Relaxed point defects in LiInI4O12 (P-1)

Each is one defect in a periodic cell, named by the atoms that it adds and removes. Nearby atoms may have rearranged, and its site needn't be the most stable one. Unless it was free, the lattice is the bulk crystal's, which may come from another functional.

I in place of one O atom (I17In4Li4O47, charge -2, atomic moments summing to 0.7 μB), loosely relaxed in r2SCAN+rVV10:
72
Lattice="-0.0179 -5.7777 8.562 0.1756 7.1467 8.445 -9.5616 6.4289 -0.0092" pbc="T T T"
O -5.945 4.709 1.017
O -3.407 3.383 1.598
O -8.117 6.105 1.886
I -7.097 4.746 2.444
I -4.665 1.443 2.885
I -0.074 1.438 2.853
O -1.05 -0.053 3.281
O -5.69 6.494 3.365
O -1.296 2.61 3.492
O -5.687 2.739 3.608
O -8.524 4.483 4.776
O -3.381 4.525 4.943
O -8.325 9.816 4.962
O -3.661 0.559 5.126
O -8.777 7.12 5.095
I -0.117 -0.819 5.606
I -4.591 5.594 5.778
I -7.17 2.525 5.862
I -7.008 8.562 6.259
O -6.043 1.205 6.406
I -2.295 2.306 6.361
O -5.558 4.004 6.646
O -1.268 -2.83 6.804
O -1.318 0.919 6.965
O -1.326 3.676 7.047
O -6.05 7.297 7.145
O -8.913 5.539 7.28
O -4.241 -0.866 7.376
O -7.874 2.733 7.544
O -3.815 5.664 7.471
O -8.235 8.689 7.62
O -3.506 2.228 7.721
In -9.495 3.763 8.409
In -4.651 10.33 8.396
In -4.692 3.878 8.495
Li -9.341 7.163 8.474
In -9.348 10.331 8.5
Li -4.532 0.715 8.569
Li -4.878 6.985 8.613
Li -1.63 7.185 8.606
O -1.128 -1.091 9.448
O -5.915 5.405 9.412
O -1.115 5.39 9.454
O -0.683 -4.285 9.641
O -5.224 8.669 9.634
O -5.365 2.217 9.688
O -0.559 2.309 9.678
O -3.204 6.815 10.023
O -3.349 0.334 10.117
O -8.199 4.053 10.142
O -8.114 6.817 10.065
O -3.388 4.074 10.198
O -7.999 10.509 10.28
I -7.169 5.45 10.743
I -2.371 -1.02 10.774
I -2.311 5.428 10.825
I -4.737 2.175 11.443
I 0.07 2.32 11.443
O -5.504 7.138 11.811
O -1.066 1.019 12.024
O -0.981 3.695 11.993
O -5.827 3.457 12.078
I -9.292 5.682 13.237
O -3.586 5.044 13.395
O -8.347 8.628 13.584
O -3.714 1.517 13.82
I -4.635 6.363 14.047
I -2.284 2.938 14.625
O -1.313 1.612 15.312
O -6.005 4.25 15.324
I -8.181 6.698 15.936
O -3.338 3.102 16.126

I in place of one Li atom (I17In4Li3O48, charge +4), loosely relaxed in r2SCAN+rVV10:
72
Lattice="-0.0179 -5.7777 8.562 0.1756 7.1467 8.445 -9.5616 6.4289 -0.0092" pbc="T T T"
O -6.032 4.623 0.87
O -8.28 6.089 1.34
O -3.454 3.381 1.543
I -7.078 4.57 2.324
I -4.911 1.663 2.86
I -9.493 8.007 3.11
O -6 3.221 3.324
O -5.736 6.386 3.266
O -0.894 0.083 3.496
O -0.993 2.829 3.852
O -3.439 4.398 4.871
O -8.243 4.233 5.024
O -3.939 0.822 5.175
O -8.408 6.978 5.182
I -4.585 5.605 5.576
I -9.377 5.511 5.67
I -7.097 2.322 6.204
I -7.022 8.757 6.178
I -2.239 2.323 6.299
O -6.132 0.788 6.821
O -5.883 3.531 6.774
O -5.954 7.45 6.757
O -1.201 -3.001 6.913
O -1.22 0.966 6.893
O -1.162 3.71 6.853
O -4.125 -0.915 7.205
O -3.992 5.554 7.336
O -8.781 5.475 7.414
O -8.7 11.966 7.377
O -3.333 8.743 7.626
O -8.156 2.34 7.673
O -3.368 2.37 7.744
O -8.091 8.768 7.656
Li -5.016 7.052 8.434
Li -4.383 0.795 8.527
In 0.116 3.694 8.512
In -4.635 3.926 8.547
I 0.11 6.859 8.537
Li -0.082 0.546 8.609
In -9.51 3.868 8.593
O -5.958 5.47 9.292
O -0.941 5.556 9.273
O -1.212 -1.018 9.386
O -5.344 8.709 9.591
O -5.39 2.267 9.651
O -0.615 2.187 9.827
O -0.677 -4.098 9.936
O -3.371 0.368 10.161
O -8.149 4.072 10.238
O -8.157 6.81 10.159
O -8.115 10.45 10.19
O -3.434 4.252 10.355
O -3.537 6.965 10.592
I -2.427 -1.029 10.744
I -7.091 5.486 10.731
I -2.618 5.565 11.308
I -4.833 2.134 11.421
I -9.391 8.64 11.494
O -0.721 0.579 12.024
O -5.952 7.679 12.033
O -5.973 3.326 12.157
O -1.007 3.317 12.285
O -3.555 5.317 12.915
O -8.221 5.199 13.231
O -3.706 1.349 13.64
O -8.544 7.842 13.734
I 0.053 -0.134 13.818
I -4.855 6.621 14.108
I -2.277 2.945 14.721
O -1.407 1.416 15.15
O -5.962 4.405 15.227
In -4.627 4.543 16.862

I in place of one Li atom (I17In4Li3O48, charge +3, atomic moments summing to 0.8 μB), loosely relaxed in r2SCAN+rVV10:
72
Lattice="-0.0179 -5.7777 8.562 0.1756 7.1467 8.445 -9.5616 6.4289 -0.0092" pbc="T T T"
O -5.979 4.602 0.959
O -8.206 6.104 1.316
O -3.385 3.383 1.599
I -7.038 4.514 2.401
I -4.859 1.541 2.883
I -9.51 8.001 3.035
O -5.699 6.326 3.282
O -0.882 0.036 3.388
O -6.026 3.136 3.352
O -1.043 2.767 3.809
O -3.451 4.36 4.896
O -8.259 4.306 4.964
O -3.82 0.522 5.09
O -8.478 7.047 5.136
I -9.408 5.542 5.625
I -4.577 5.583 5.605
I -7.053 8.725 6.233
I -7.011 2.342 6.303
I -2.272 2.276 6.303
O -1.165 3.659 6.805
O -5.999 7.392 6.778
O -1.313 -2.9 6.905
O -1.264 0.918 6.908
O -5.932 3.703 6.857
O -6.073 0.975 7.014
O -8.592 11.951 7.297
O -4.12 -0.925 7.36
O -8.806 5.52 7.367
O -3.943 5.562 7.351
O -3.39 8.717 7.56
O -8.233 2.438 7.656
O -3.401 2.366 7.745
O -8.171 8.669 7.687
Li -4.89 7.084 8.412
In -9.416 10.169 8.441
I -9.305 13.323 8.448
Li -4.623 0.768 8.528
In -0.007 -2.499 8.563
Li 0.013 0.614 8.582
In -4.631 3.941 8.576
O -0.849 5.588 9.127
O -5.967 5.506 9.277
O -1.204 -0.936 9.4
O -5.291 8.704 9.604
O -5.429 2.296 9.701
O -0.603 2.249 9.798
O -0.702 -4.097 9.861
O -3.411 0.401 10.159
O -8.193 4.114 10.191
O -8.165 6.846 10.158
O -8.096 10.439 10.181
O -3.504 4.284 10.408
O -3.437 7.045 10.444
I -7.11 5.503 10.708
I -2.424 -0.961 10.757
I -2.494 5.621 11.171
I -4.894 2.141 11.471
I -9.373 8.734 11.453
O -0.764 0.713 12.036
O -5.903 7.533 11.952
O -6.143 3.216 12.2
O -0.957 3.473 12.205
O -8.287 5.217 13.101
O -3.781 4.937 13.392
O -3.695 1.317 13.642
O -8.488 7.866 13.719
I 0.069 -0.073 13.777
I -4.721 6.319 14.132
I -2.293 2.965 14.684
O -1.352 1.487 15.164
O -6.041 4.365 15.379
In -4.575 4.537 16.934

I in place of one In atom (I17In3Li4O48, charge +2), loosely relaxed in r2SCAN+rVV10:
72
Lattice="-0.0179 -5.7777 8.562 0.1756 7.1467 8.445 -9.5616 6.4289 -0.0092" pbc="T T T"
In -4.761 3.232 0.063
O -0.668 1.439 1.41
O -3.37 3.402 1.705
O -8.2 6.158 1.672
I -7.168 4.808 2.266
I -4.869 1.421 2.943
I -9.419 7.901 3.032
O -5.756 6.563 3.364
O -0.787 -0.068 3.62
O -5.982 2.585 3.755
O -0.946 2.683 3.809
O -3.536 4.468 4.718
O -8.53 4.306 4.825
O -3.843 0.544 5.115
O -8.447 6.947 5.313
I -0.051 -0.858 5.493
I -4.628 5.655 5.54
I -7.136 2.333 6.232
I -2.279 2.286 6.272
I -6.989 8.74 6.282
O -6.087 3.729 6.807
O -1.372 -2.711 6.85
O -1.264 0.929 6.884
O -6.187 1.005 6.948
O -1.239 3.683 6.851
O -5.981 7.398 6.918
O -3.949 5.503 7.258
O -8.726 12.005 7.33
O -4.115 -0.919 7.394
O -8.879 5.351 7.487
O -3.498 2.297 7.627
O -8.223 8.769 7.62
O -3.393 8.809 7.61
O -8.38 2.49 7.669
In -4.702 3.885 8.442
Li -4.606 7.143 8.443
I -0.008 -2.498 8.529
Li -9.411 7.217 8.479
In -9.422 10.349 8.481
Li -4.786 0.663 8.554
Li 0.02 7.038 8.583
O -5.877 5.516 9.319
O -1.162 -0.958 9.402
O -1.087 5.462 9.41
O -5.981 -0.963 9.461
O -5.43 2.278 9.662
O -0.6 2.299 9.674
O -5.332 8.734 9.664
O -8.224 4.184 9.932
O -3.376 4.104 10.119
O -3.297 6.86 10.093
O -8.069 6.956 10.05
O -8.043 10.568 10.116
O -3.382 0.357 10.214
I -2.337 5.478 10.73
I -7.057 5.631 10.685
I -2.373 -0.961 10.862
I 0.011 2.247 11.421
I -4.826 2.266 11.416
O -5.689 7.029 11.753
O -0.879 0.716 11.877
O -5.954 3.515 12.063
O -1.144 3.451 12.112
O -3.524 4.961 13.411
O -8.185 5.119 13.424
O -3.695 1.395 13.696
O -8.447 7.84 13.697
I -4.609 6.22 14.113
I -9.342 6.301 14.139
I -2.254 2.948 14.77
O -5.987 4.369 15.441
O -1.203 1.673 15.465

I in place of one In atom (I17In3Li4O48, charge +3, atomic moments summing to 0.9 μB), loosely relaxed in r2SCAN+rVV10:
72
Lattice="-0.0179 -5.7777 8.562 0.1756 7.1467 8.445 -9.5616 6.4289 -0.0092" pbc="T T T"
In -4.783 3.233 0.1
O -8.211 6.209 1.656
O -3.415 3.373 1.767
I -7.192 4.848 2.26
I -4.878 1.402 2.97
I -9.402 7.951 2.99
O -5.708 6.602 3.385
O -0.823 0.02 3.527
O -0.931 2.747 3.727
O -5.991 2.539 3.828
O -3.507 4.55 4.683
O -8.572 4.318 4.803
O -3.848 0.509 5.119
O -8.483 6.976 5.262
I -0.072 -0.835 5.477
I -4.608 5.702 5.547
I -7.138 2.354 6.2
I -2.276 2.266 6.276
I -6.982 8.744 6.282
O -6.075 3.744 6.762
O -1.232 3.66 6.842
O -1.267 0.9 6.884
O -6.21 1.029 6.937
O -5.983 7.385 6.905
O -1.342 -2.774 7.049
O -3.931 5.508 7.253
O -8.717 11.987 7.324
O -4.114 -0.936 7.42
O -8.894 5.355 7.453
O -3.501 2.286 7.62
O -8.217 8.764 7.617
O -8.384 2.519 7.693
O -3.432 8.76 7.659
In -4.704 3.886 8.422
I 0.019 -2.51 8.525
Li -4.791 0.665 8.546
Li -4.633 7.14 8.47
Li -9.38 7.226 8.464
In -9.427 10.342 8.482
Li -0.002 7.004 8.567
O -5.862 5.533 9.306
O -1.167 -1.098 9.369
O -1.09 5.468 9.405
O -5.996 -0.938 9.467
O -5.42 2.285 9.655
O -0.605 2.29 9.667
O -5.364 8.739 9.707
O -0.654 -4.218 9.848
O -8.232 4.179 9.905
O -8.049 6.968 10.047
O -3.383 4.116 10.103
O -3.296 6.873 10.111
O -8.062 10.603 10.128
O -3.332 0.315 10.195
I -2.337 5.479 10.729
I -7.022 5.662 10.687
I -2.376 -1.01 10.894
I -0.016 2.232 11.422
I -4.793 2.303 11.399
O -0.853 0.661 11.848
O -5.708 6.99 11.756
O -5.914 3.556 12.05
O -1.208 3.391 12.126
O -8.13 5.135 13.407
O -3.484 4.926 13.464
O -3.649 1.469 13.749
O -8.472 7.857 13.71
I -4.595 6.178 14.135
I -9.317 6.284 14.127
I -2.293 2.877 14.831
O -1.255 1.587 15.492
O -5.972 4.358 15.454

I in place of one In atom (I17In3Li4O48, charge +1, atomic moments summing to 0.8 μB), loosely relaxed in r2SCAN+rVV10:
72
Lattice="-0.0179 -5.7777 8.562 0.1756 7.1467 8.445 -9.5616 6.4289 -0.0092" pbc="T T T"
O -8.2 6.162 1.604
O -3.339 3.413 1.65
I -7.184 4.823 2.237
I -4.799 1.526 2.969
I -9.439 7.965 3.021
O -5.726 6.493 3.344
O -0.89 0.036 3.432
O -5.915 2.729 3.732
O -1.013 2.744 3.731
O -8.499 4.351 4.795
O -3.544 4.399 4.805
O -3.769 0.616 5.181
O -8.523 7.031 5.202
I -0.056 -0.839 5.475
I -4.672 5.591 5.567
I -7.139 2.316 6.211
I -2.298 2.296 6.298
I -6.999 8.723 6.275
O -1.36 -2.734 6.607
O -6.125 3.714 6.843
O -6.168 0.994 6.918
O -1.286 0.951 6.928
O -1.257 3.699 6.884
O -6.01 7.371 6.926
O -8.955 5.421 7.307
O -4.019 5.506 7.302
O -8.757 12.02 7.341
O -4.098 -0.916 7.379
O -3.527 2.323 7.647
O -8.413 2.393 7.59
O -8.223 8.756 7.628
I 0.03 -2.521 8.525
Li -4.791 0.664 8.538
In -4.751 3.887 8.5
Li -4.661 7.134 8.489
Li -9.333 7.173 8.483
In -9.43 10.34 8.487
In -4.769 -2.55 8.588
Li -0.062 7.054 8.555
O -5.976 -0.978 9.447
O -5.986 5.39 9.437
O -1.089 5.477 9.384
O -1.095 -0.982 9.451
O -5.426 2.25 9.704
O -0.567 2.249 9.653
O -5.284 8.756 9.682
O -0.577 -4.155 9.839
O -3.366 4.128 10.131
O -3.288 6.88 10.081
O -8.044 10.56 10.096
O -3.347 0.359 10.175
O -8.13 6.807 10.193
O -8.185 4.084 10.521
I -2.321 5.51 10.73
I -2.355 -0.962 10.849
I -7.08 5.519 10.896
I -4.771 2.195 11.439
I 0.037 2.204 11.399
O -0.922 0.724 11.895
O -5.576 7.18 11.864
O -1.1 3.444 12.057
O -5.851 3.431 12.18
O -3.51 5.045 13.345
O -8.243 5.05 13.495
O -3.753 1.317 13.678
O -8.418 7.771 13.656
I -4.578 6.291 14.089
I -9.377 6.29 14.156
I -2.264 2.96 14.662
O -1.211 1.676 15.368
O -5.984 4.348 15.416
O -3.371 3.074 16.11

In in place of one O atom (I16In5Li4O47, charge +1), loosely relaxed in r2SCAN+rVV10:
72
Lattice="-0.0179 -5.7777 8.562 0.1756 7.1467 8.445 -9.5616 6.4289 -0.0092" pbc="T T T"
O -6.087 4.663 0.792
O -8.153 6.139 1.616
O -3.545 3.434 1.685
I -7.219 4.733 2.235
I -4.883 1.459 2.897
I -0.047 1.514 2.869
O -5.392 6.117 3.272
O -0.99 0.015 3.38
O -6.059 2.671 3.54
O -1.207 2.753 3.521
O -8.335 4.483 4.845
O -3.623 4.278 4.988
O -3.836 0.77 5.22
O -8.534 7.198 5.181
I -9.432 5.676 5.642
I -4.654 5.589 5.682
I -6.979 8.884 6.003
I -2.346 2.402 6.219
I -7.106 2.31 6.291
O -1.204 3.771 6.709
O -1.192 -2.731 6.848
O -6.163 7.48 6.83
O -6.158 0.928 6.936
O -1.357 1.045 6.895
O -6.016 3.655 6.918
O -8.745 12.057 7.259
O -4.105 -0.868 7.416
O -8.699 5.544 7.364
O -4.016 5.533 7.426
O -8.09 9.129 7.451
O -8.29 2.348 7.679
O -3.386 2.466 7.728
In 0.034 3.971 8.422
Li -9.317 0.771 8.513
Li -3.624 7.181 8.454
Li -5.22 0.536 8.607
In -9.453 3.935 8.577
Li -1.904 0.926 8.729
In -4.759 3.911 8.67
In -7.513 7.237 8.754
O -1.204 5.452 9.331
O -1.284 -1.076 9.378
O -6.17 5.369 9.414
O -0.749 2.361 9.639
O -5.28 8.62 9.552
O -0.659 -4.218 9.679
O -5.386 2.194 9.846
O -3.243 0.382 10.083
O -8.187 10.551 10.097
O -3.417 4.124 10.327
O -3.257 6.821 10.257
O -8.319 3.984 10.388
I -2.395 -1.056 10.822
I -2.238 5.451 10.832
I -7.067 5.241 11.11
I -9.432 8.534 11.258
I -4.584 1.948 11.514
O -0.69 0.513 11.686
O -5.627 7.118 11.851
O -0.968 3.212 12.203
O -5.703 2.938 12.519
O -8.271 5.054 13.426
O -3.319 5.212 13.386
O -8.375 7.791 13.588
O -3.613 1.219 13.74
I -9.383 6.351 14.084
I -4.522 6.359 14.1
I -2.106 3.066 14.7
O -5.761 4.354 15.134
O -1.145 1.683 15.329
O -3.247 3.087 16.142
In -4.623 4.539 16.945

In in place of one O atom (I16In5Li4O47, charge +3), loosely relaxed in r2SCAN+rVV10:
72
Lattice="-0.0179 -5.7777 8.562 0.1756 7.1467 8.445 -9.5616 6.4289 -0.0092" pbc="T T T"
O -6.08 4.76 0.924
O -3.51 3.415 1.586
O -8.222 6.053 1.74
I -7.17 4.699 2.376
I -9.392 7.711 2.822
I -4.761 1.507 2.88
O -5.727 6.445 3.318
O -0.973 -0.008 3.352
O -0.882 2.688 3.527
O -5.888 2.724 3.608
O -3.389 4.342 4.808
O -8.4 4.265 4.928
O -8.453 7.001 5.123
O -3.644 0.481 5.164
I -4.488 5.581 5.531
I -9.445 5.554 5.656
I -7.069 2.326 6.221
I -2.219 2.236 6.281
I -7.031 8.693 6.25
O -5.908 3.645 6.717
O -6.127 0.904 6.831
O -1.142 3.659 6.797
O -5.914 7.43 6.832
O -1.345 -2.69 6.946
O -1.186 0.927 6.937
O -3.83 5.487 7.263
O -8.761 5.491 7.372
O -8.895 12.102 7.397
O -4.172 -0.902 7.46
O -3.405 2.3 7.657
O -8.159 2.439 7.694
O -8.198 8.723 7.656
In -4.637 3.862 8.437
Li -4.414 7.154 8.382
In -4.753 10.35 8.445
Li -9.366 7.163 8.461
In -9.422 10.287 8.512
Li -4.907 0.642 8.587
Li -8.798 0.846 8.603
In -9.503 3.909 8.601
O -5.951 5.502 9.039
O -1.236 5.276 9.348
O -1.248 -1.005 9.372
O -5.283 8.667 9.617
O -0.475 -4.296 9.676
O -0.578 2.206 9.686
O -5.525 2.319 9.681
O -3.481 0.435 10.034
O -3.27 6.886 10.038
O -7.943 7.021 10.099
O -8.099 10.514 10.194
O -3.59 4.188 10.266
O -8.249 4.363 10.359
I -6.864 5.68 10.589
I -2.513 -0.922 10.679
I -2.368 5.491 10.733
I -4.866 2.209 11.417
I 0.02 2.174 11.427
O -0.832 0.564 11.83
O -5.532 7.144 11.804
O -1.2 3.313 12.104
O -5.995 3.379 12.213
In -9.132 4.96 12.465
O -3.523 1.277 13.629
O -3.425 4.866 13.624
O -8.839 7.985 13.841
I -4.527 6.262 14.151
I -0.434 0.352 14.566
I -2.305 3.21 14.696
O -6.112 4.422 15.353
O -1.256 1.803 15.606
O -3.484 3.11 16.052

In in place of one O atom (I16In5Li4O47, charge +5), loosely relaxed in r2SCAN+rVV10:
72
Lattice="-0.0179 -5.7777 8.562 0.1756 7.1467 8.445 -9.5616 6.4289 -0.0092" pbc="T T T"
In -4.776 3.258 0.052
O -6.074 4.742 0.952
O -8.451 5.847 1.603
O -3.363 3.406 1.659
I -7.237 4.606 2.323
I -9.375 7.459 2.746
I -4.785 1.616 2.88
O -5.899 6.624 3.289
O -1.167 0.103 3.438
O -5.902 2.911 3.503
O -0.154 2.721 3.733
O -3.504 4.425 4.693
O -8.366 4.124 5.025
O -3.711 0.444 5.107
O -8.364 6.866 5.07
I -4.635 5.586 5.49
I -9.395 5.469 5.67
I -7.113 2.236 6.255
I -2.268 2.225 6.285
I -7.047 8.661 6.485
O -6.054 0.854 6.845
O -6.049 3.613 6.804
O -1.332 -2.759 6.909
O -1.26 0.886 6.91
O -1.267 3.652 6.855
O -5.991 7.343 7.016
O -3.896 5.487 7.184
O -8.911 11.932 7.262
O -8.783 5.484 7.407
O -4.135 -0.851 7.485
O -3.513 2.273 7.614
O -8.276 2.265 7.662
O -8.355 8.715 7.717
In -4.672 3.916 8.423
Li -4.368 7.177 8.384
Li -9.358 0.702 8.451
Li -0.138 0.683 8.531
Li -4.853 0.719 8.554
In -9.498 3.89 8.607
In 0.003 3.917 8.559
O -5.782 5.749 9.129
O -1.221 5.469 9.403
O -1.175 -0.942 9.456
O -5.242 8.74 9.602
O -0.593 -4.256 9.72
O -5.48 2.346 9.697
O -0.787 2.325 9.761
O -8.091 7.214 9.9
O -7.976 4.408 10.117
O -3.355 6.945 10.1
O -8.076 10.365 10.147
O -3.498 0.371 10.237
O -3.524 4.174 10.188
I -6.918 6.028 10.488
I -2.428 5.543 10.749
I -2.386 -0.932 10.829
I -4.742 2.131 11.376
I -0.12 2.299 11.474
O -5.7 7.331 11.788
O -1.15 0.874 12.022
In -7.722 3.769 12.142
O -1.147 3.621 12.167
O -5.723 3.534 12.258
O -8.429 7.312 13.521
O -3.802 1.358 13.573
O -3.435 4.85 13.723
I -4.597 6.314 14.22
I -0.323 0.159 14.318
I -2.385 3.303 14.565
O -1.051 1.636 15.172
O -6.096 4.379 15.498
O -3.421 3.086 16.025

In in place of one O atom (I16In5Li4O47, charge -1), loosely relaxed in r2SCAN+rVV10:
72
Lattice="-0.0179 -5.7777 8.562 0.1756 7.1467 8.445 -9.5616 6.4289 -0.0092" pbc="T T T"
O -8.233 6.007 1.645
O -3.462 3.413 1.709
I -7.192 4.65 2.197
I -4.765 1.449 2.843
I -9.406 7.954 2.922
O -5.437 6.186 3.3
O -0.892 0.111 3.443
O -5.898 2.646 3.605
O -0.883 2.801 3.687
O -8.302 4.39 4.888
O -3.637 4.272 4.984
O -3.665 0.658 5.179
O -8.412 7.098 5.185
I -9.401 5.628 5.611
I -4.674 5.587 5.64
I -6.926 8.917 6.102
I -7.09 2.313 6.246
I -2.307 2.402 6.222
O -1.23 3.779 6.807
O -1.236 -2.769 6.917
O -6.093 0.956 6.883
O -1.309 1.036 6.865
O -6.002 3.67 6.882
O -6.059 7.543 6.919
O -8.733 12.017 7.322
O -4.041 -0.807 7.44
O -8.724 5.517 7.35
O -4.037 5.56 7.377
O -8.199 9.11 7.406
O -8.256 2.362 7.645
O -3.433 2.412 7.672
Li -4.354 7.266 8.363
Li 0.025 7.117 8.5
In -4.707 -2.502 8.599
Li -5.173 0.62 8.578
In -9.41 3.915 8.602
In -4.733 3.942 8.638
In -0.031 4.018 8.596
Li -1.901 0.764 8.69
In -7.891 7.351 8.941
O -1.229 5.688 9.196
O -1.275 -1.127 9.353
O -5.993 -0.975 9.398
O -6.103 5.436 9.367
O -0.814 2.236 9.523
O -5.319 8.717 9.572
O -0.574 -4.181 9.775
O -5.362 2.227 9.826
O -7.905 10.397 9.889
O -3.399 6.919 9.958
O -3.167 0.369 10.2
O -3.32 4.175 10.22
O -8.185 4.005 10.357
I -2.279 5.639 10.715
I -2.226 -1.038 10.927
I -6.973 5.327 11.05
O -0.755 4.298 11.316
I -0.72 2.331 11.444
I -4.567 1.972 11.506
O -0.756 0.225 11.576
O -5.501 7.092 11.846
O -5.636 3.013 12.508
O -8.096 5.077 13.473
O -3.313 5.058 13.515
O -3.599 1.208 13.705
O -8.365 7.793 13.658
I -9.278 6.305 14.119
I -4.449 6.332 14.118
I -2.137 3.023 14.768
O -5.811 4.454 15.305
O -1.156 1.655 15.388
O -3.356 3.06 16.116

In in place of one O atom (I16In5Li4O47, charge -3), loosely relaxed in r2SCAN+rVV10:
72
Lattice="-0.0179 -5.7777 8.562 0.1756 7.1467 8.445 -9.5616 6.4289 -0.0092" pbc="T T T"
O -3.513 3.461 1.704
O -8.007 6.179 1.79
I -7.15 4.726 2.691
I -4.755 1.51 2.896
I 0 1.388 2.969
O -0.976 -0.107 3.361
O -5.639 6.551 3.436
O -1.188 2.584 3.638
O -5.827 2.684 3.758
O -3.562 4.493 4.91
O -3.648 0.638 5.074
O -8.923 4.134 5.104
O -8.624 6.865 5.131
O -8.197 9.837 5.057
I -4.675 5.696 5.709
I -0.211 -0.85 5.752
I -7.319 2.417 6.003
I -6.932 8.611 6.103
I -2.167 2.488 6.32
O -6.326 0.982 6.609
O -6.065 3.737 6.823
O -1.163 1.115 6.922
O -1.33 -2.872 7.004
O -1.209 3.854 6.999
O -5.89 7.312 7.017
O -3.617 -1.182 7.065
O -8.984 5.53 7.426
O -3.925 5.535 7.395
O -8.234 2.267 7.649
O -3.458 2.315 7.621
O -8.027 8.786 7.572
O -3.334 8.76 7.716
In -7.66 -0.076 8.15
In -4.782 3.834 8.427
Li -9.142 7.351 8.378
In -9.111 10.602 8.421
In -4.801 -2.488 8.478
Li -4.418 0.631 8.525
O -5.745 -0.692 8.606
In -9.495 3.777 8.572
Li -4.839 7.075 8.566
Li -1.708 7.283 8.755
O -5.909 5.448 9.328
O -1.157 5.456 9.341
O -1.21 -1.14 9.496
O -0.46 2.451 9.495
O -5.358 2.162 9.649
O -5.322 8.801 9.646
O -0.669 -4.282 9.779
O -8.094 6.825 10.044
O -3.224 6.838 10.043
O -3.426 4.084 10.093
O -3.385 0.35 10.153
O -8.138 4.062 10.184
O -8.251 10.568 10.559
I -2.314 5.399 10.744
I -7.095 5.496 10.721
I -2.38 -0.964 10.864
I -0.061 2.264 11.298
I -4.692 2.194 11.381
O -1.132 0.816 11.634
O -5.545 7.159 11.782
O -1.269 3.454 11.947
O -5.789 3.484 11.991
O -3.523 5.075 12.993
I -8.431 6.09 13.627
O -8.466 8.366 13.613
O -3.702 1.424 13.793
I -4.415 6.291 13.989
I -2.237 2.907 14.814
O -5.819 4.236 15.119
O -1.291 1.549 15.463

In in place of one O atom (I16In5Li4O47, charge +2, atomic moments summing to 0.7 μB), loosely relaxed in r2SCAN+rVV10:
72
Lattice="-0.0179 -5.7777 8.562 0.1756 7.1467 8.445 -9.5616 6.4289 -0.0092" pbc="T T T"
O -6.108 4.663 0.805
O -8.178 6.126 1.626
O -3.584 3.424 1.695
I -7.233 4.733 2.251
I -4.917 1.438 2.867
I -0.051 1.51 2.882
O -5.464 6.182 3.29
O -0.953 -0.003 3.425
O -6.075 2.649 3.532
O -1.219 2.732 3.541
O -8.312 4.517 4.911
O -3.55 4.292 4.963
O -3.849 0.774 5.187
O -8.532 7.235 5.212
I -4.615 5.579 5.65
I -9.424 5.71 5.678
I -6.987 8.914 5.95
I -2.323 2.378 6.22
I -7.113 2.325 6.308
O -1.129 3.704 6.712
O -6.121 7.472 6.707
O -1.188 -2.714 6.854
O -6.173 0.932 6.934
O -1.37 0.998 6.903
O -6.005 3.664 6.918
O -8.735 12.022 7.264
O -4.126 -0.854 7.422
O -4.003 5.544 7.407
O -8.67 5.603 7.428
O -8.017 9.003 7.522
O -8.289 2.369 7.702
O -3.355 2.467 7.735
In 0.083 3.917 8.439
Li -3.468 7.163 8.417
In -4.63 10.329 8.387
Li -9.31 0.757 8.525
In -7.281 7.131 8.543
Li -5.271 0.548 8.613
In -9.49 3.93 8.586
In -4.732 3.912 8.644
Li -1.935 0.893 8.743
O -1.194 5.38 9.342
O -1.319 -1.082 9.389
O -6.166 5.407 9.372
O -5.355 8.591 9.516
O -0.598 2.221 9.62
O -0.671 -4.232 9.696
O -5.42 2.235 9.84
O -3.272 0.385 10.127
O -8.181 10.524 10.132
O -3.219 6.831 10.23
O -3.442 4.134 10.335
O -8.338 4.041 10.37
I -2.429 -1.069 10.837
I -2.238 5.445 10.832
I -7.153 5.354 11.06
I -9.435 8.521 11.324
I -4.636 1.993 11.514
O -0.722 0.522 11.743
O -5.648 7.088 11.82
O -0.974 3.251 12.16
O -5.762 3.023 12.5
O -8.286 5.103 13.387
O -3.311 5.202 13.41
O -8.458 7.828 13.614
O -3.613 1.239 13.716
I -9.42 6.348 14.108
I -4.516 6.363 14.099
I -2.107 3.082 14.718
O -5.788 4.36 15.132
O -1.173 1.691 15.382
O -3.266 3.113 16.141

In in place of one O atom (I16In5Li4O47, charge +4, atomic moments summing to 0.7 μB), loosely relaxed in r2SCAN+rVV10:
72
Lattice="-0.0179 -5.7777 8.562 0.1756 7.1467 8.445 -9.5616 6.4289 -0.0092" pbc="T T T"
In -4.802 3.209 0.028
O -6.033 4.717 0.946
O -3.389 3.422 1.624
O -8.326 5.899 1.586
I -7.202 4.618 2.316
I -9.321 7.517 2.744
I -4.742 1.571 2.889
O -0.971 -0.094 3.334
O -5.963 6.538 3.288
O -5.868 2.847 3.532
O -0.54 2.594 3.643
O -3.415 4.437 4.727
O -8.344 4.191 4.983
O -3.66 0.436 5.144
O -8.402 6.931 5.118
I -4.561 5.594 5.506
I -9.408 5.495 5.655
I -7.052 2.29 6.224
I -2.238 2.232 6.261
I -7.041 8.633 6.432
O -1.133 3.629 6.737
O -5.933 3.637 6.752
O -1.332 -2.787 6.875
O -6.036 0.906 6.852
O -1.23 0.896 6.887
O -5.944 7.348 6.977
O -3.836 5.495 7.207
O -8.901 12.003 7.308
O -8.787 5.474 7.394
O -4.133 -0.888 7.473
O -8.201 2.371 7.645
O -3.39 2.322 7.674
O -8.283 8.682 7.743
In -4.632 3.903 8.431
Li -4.351 7.16 8.376
Li -0.055 0.671 8.531
Li -8.966 0.767 8.474
In 0.05 3.872 8.519
In 0.029 -2.538 8.606
Li -4.739 0.696 8.625
O -5.895 5.631 9
O -1.32 5.285 9.337
O -1.217 -0.938 9.377
O -5.22 8.687 9.612
O -0.502 -4.316 9.663
O -0.714 2.269 9.749
O -5.594 2.366 9.666
O -8.018 7.17 9.954
O -3.3 6.914 10.099
O -8.083 10.406 10.128
O -3.485 0.429 10.202
O -3.668 4.212 10.304
O -8.163 4.443 10.26
I -6.893 5.898 10.47
I -2.422 -0.9 10.762
I -2.409 5.492 10.756
I -5.073 2.266 11.434
I -0.015 2.261 11.451
O -5.607 7.271 11.82
O -0.927 0.747 11.996
O -6.277 3.455 12.212
O -1.125 3.501 12.166
In -8.363 4.334 12.498
O -3.757 1.376 13.58
O -3.517 4.824 13.662
O -8.491 7.672 13.707
I -4.589 6.303 14.202
I -0.294 0.25 14.364
I -2.378 3.244 14.564
O -1.19 1.635 15.266
O -6.098 4.363 15.463
O -3.418 3.062 16.022
